Relaxed structures: I4/mmm In(110) on P21/m ZrTe3(001)

13 cells of In(110) on 6 of ZrTe3(001), with [5-51] along [100]; the film is strained by −0.7% and −1.1% in the plane and +2.3% along its normal. The learned potential PET-MAD placed the film on the substrate, for up to three pairs of terminations. DFT then relaxed up to 6 Å on each side of the interface, with the rest of the substrate held and the rest of the film rigid, and the same atoms of each slab alone.

The interface (In65Te72Zr24), relaxed in r2SCAN+rVV10:
161
Lattice="0 11.8319 0 -11.915 0 0 0 0 43.2" pbc="T T F"
Te -10.919 0.997 6.962
Te -6.947 0.997 6.962
Te -2.975 0.997 6.962
Te -10.923 3.787 7.011
Te -6.951 3.787 7.011
Te -2.98 3.787 7.011
Te -10.919 6.913 6.962
Te -6.947 6.913 6.962
Te -2.975 6.913 6.962
Te -10.923 9.703 7.011
Te -6.951 9.703 7.011
Te -2.98 9.703 7.011
Zr -8.935 2.375 8.678
Zr -4.963 2.375 8.678
Zr -0.992 2.375 8.678
Zr -8.935 8.291 8.678
Zr -4.963 8.291 8.678
Zr -0.992 8.291 8.678
Te -8.936 5.337 9.823
Te -4.964 5.337 9.823
Te -0.993 5.337 9.823
Te -8.936 11.253 9.823
Te -4.964 11.253 9.823
Te -0.993 11.253 9.823
Te -10.922 2.366 10.882
Te -6.95 2.366 10.882
Te -2.979 2.366 10.882
Te -10.922 8.282 10.882
Te -6.95 8.282 10.882
Te -2.979 8.282 10.882
Zr -10.922 5.329 12.019
Zr -6.95 5.329 12.019
Zr -2.979 5.329 12.019
Zr -10.922 11.245 12.019
Zr -6.95 11.245 12.019
Zr -2.979 11.245 12.019
Te -8.936 3.914 13.684
Te -4.965 3.914 13.684
Te -0.993 3.914 13.684
Te -8.936 9.83 13.684
Te -4.965 9.83 13.684
Te -0.993 9.83 13.684
Te -8.936 0.789 13.757
Te -4.965 0.789 13.757
Te -0.993 0.789 13.757
Te -8.936 6.705 13.757
Te -4.965 6.705 13.757
Te -0.993 6.705 13.757
Te -10.922 2.373 17.059
Te -6.95 2.373 17.059
Te -2.979 2.373 17.059
Te -10.922 5.163 17.132
Te -6.95 5.163 17.132
Te -2.979 5.163 17.132
Te -10.922 8.288 17.059
Te -6.95 8.288 17.059
Te -2.979 8.288 17.059
Te -10.922 11.079 17.132
Te -6.95 11.079 17.132
Te -2.979 11.079 17.132
Zr -8.936 3.748 18.798
Zr -4.965 3.748 18.798
Zr -0.993 3.748 18.798
Zr -8.936 9.664 18.798
Zr -4.965 9.664 18.798
Zr -0.993 9.664 18.798
Te -8.937 0.793 19.944
Te -4.962 0.791 19.944
Te -0.994 0.794 19.943
Te -8.935 6.707 19.943
Te -4.967 6.709 19.944
Te -0.992 6.707 19.944
Te -10.921 3.746 20.976
Te -6.946 3.746 20.986
Te -2.983 3.746 20.986
Te -10.922 9.662 20.987
Te -6.954 9.663 20.978
Te -2.974 9.661 20.979
Zr -10.928 0.8 22.132
Zr -6.946 0.788 22.129
Zr -2.975 0.789 22.138
Zr -10.915 6.699 22.133
Zr -6.954 6.711 22.137
Zr -2.981 6.709 22.129
Te -4.952 2.244 23.812
Te -8.935 2.264 23.765
Te -0.987 2.264 23.797
Te -8.943 5.233 23.798
Te -0.993 5.231 23.764
Te -4.976 5.253 23.812
Te -8.924 8.178 23.799
Te -4.964 8.187 23.765
Te -0.987 8.164 23.785
Te -4.964 11.142 23.768
Te -8.941 11.164 23.781
Te -1.004 11.154 23.801
In -0.749 0.503 26.737
In -9.08 6.924 26.723
In -5.467 1.498 26.814
In -10.013 2.342 26.777
In -2.601 3.225 26.801
In -7.24 4.198 26.799
In -11.754 5.093 26.767
In -4.356 5.935 26.812
In -1.815 7.869 26.806
In -6.276 8.668 26.759
In -3.575 10.606 26.759
In -8.026 11.405 26.794
In -10.879 9.632 26.85
In -3.078 0.982 29.127
In -6.758 6.452 29.114
In -10.404 0.088 29.174
In -7.689 1.885 29.212
In -0.347 2.82 29.243
In -4.921 3.719 29.235
In -9.489 4.611 29.24
In -2.146 5.542 29.221
In -11.342 7.337 29.162
In -4.026 8.279 29.243
In -8.581 9.175 29.233
In -1.259 10.088 29.236
In -5.817 10.982 29.246
In -0.797 0.516 31.689
In -5.379 1.426 31.689
In -9.962 2.336 31.689
In -2.63 3.246 31.689
In -7.213 4.157 31.689
In -11.795 5.067 31.689
In -4.463 5.977 31.689
In -9.046 6.887 31.689
In -1.713 7.797 31.689
In -6.296 8.707 31.689
In -10.879 9.617 31.689
In -3.546 10.528 31.689
In -8.129 11.438 31.689
In -10.42 0.054 34.045
In -3.088 0.964 34.045
In -7.671 1.874 34.045
In -0.338 2.784 34.045
In -4.921 3.695 34.045
In -9.504 4.605 34.045
In -2.171 5.515 34.045
In -6.754 6.425 34.045
In -11.337 7.335 34.045
In -4.004 8.245 34.045
In -8.587 9.156 34.045
In -1.255 10.066 34.045
In -5.838 10.976 34.045
In -0.796 0.514 36.419
In -5.379 1.424 36.419
In -9.962 2.334 36.419
In -2.629 3.244 36.419
In -7.212 4.154 36.419
In -11.795 5.064 36.419
In -4.463 5.975 36.419
In -9.045 6.885 36.419
In -1.713 7.795 36.419
In -6.296 8.705 36.419
In -10.878 9.615 36.419
In -3.546 10.525 36.419
In -8.129 11.435 36.419

The strained slab of I4/mmm In(110) alone (In65), relaxed in r2SCAN+rVV10:
65
Lattice="0 11.8319 0 -11.915 0 0 0 0 23.04" pbc="T T F"
In -0.795 0.528 6.668
In -5.378 1.439 6.668
In -9.961 2.349 6.668
In -2.629 3.259 6.668
In -7.211 4.169 6.668
In -11.794 5.079 6.668
In -4.462 5.989 6.668
In -9.044 6.899 6.668
In -1.712 7.81 6.668
In -6.295 8.72 6.668
In -10.877 9.63 6.668
In -3.545 10.54 6.668
In -8.128 11.45 6.668
In -10.419 0.073 9.05
In -3.087 0.984 9.05
In -7.67 1.894 9.05
In -0.337 2.804 9.05
In -4.92 3.714 9.05
In -9.503 4.624 9.05
In -2.17 5.534 9.05
In -6.753 6.444 9.05
In -11.336 7.354 9.05
In -4.003 8.265 9.05
In -8.586 9.175 9.05
In -1.254 10.085 9.05
In -5.836 10.995 9.05
In -0.795 0.525 11.52
In -5.378 1.435 11.52
In -9.96 2.345 11.52
In -2.628 3.255 11.52
In -7.211 4.165 11.52
In -11.793 5.075 11.52
In -4.461 5.986 11.52
In -9.044 6.896 11.52
In -1.711 7.806 11.52
In -6.294 8.716 11.52
In -10.877 9.626 11.52
In -3.545 10.536 11.52
In -8.127 11.446 11.52
In -10.418 0.063 13.877
In -3.086 0.973 13.877
In -7.669 1.883 13.877
In -0.337 2.793 13.877
In -4.919 3.703 13.877
In -9.502 4.613 13.877
In -2.17 5.524 13.877
In -6.752 6.434 13.877
In -11.335 7.344 13.877
In -4.003 8.254 13.877
In -8.585 9.164 13.877
In -1.253 10.074 13.877
In -5.836 10.984 13.877
In -0.794 0.522 16.25
In -5.377 1.433 16.25
In -9.96 2.343 16.25
In -2.628 3.253 16.25
In -7.21 4.163 16.25
In -11.793 5.073 16.25
In -4.461 5.983 16.25
In -9.043 6.893 16.25
In -1.711 7.803 16.25
In -6.294 8.714 16.25
In -10.876 9.624 16.25
In -3.544 10.534 16.25
In -8.127 11.444 16.25
